Relaxed crystal structures

PbCu3O4 (Pm-3n), relaxed in r2SCAN+U:
{"group": "Pm-3n", "cell": {"a": 5.711}, "sites": [["Pb", "2a", 0, 0, 0], ["Cu", "6c", 0.25, 0, 0.5], ["O", "8e", 0.25, 0.25, 0.25]]}
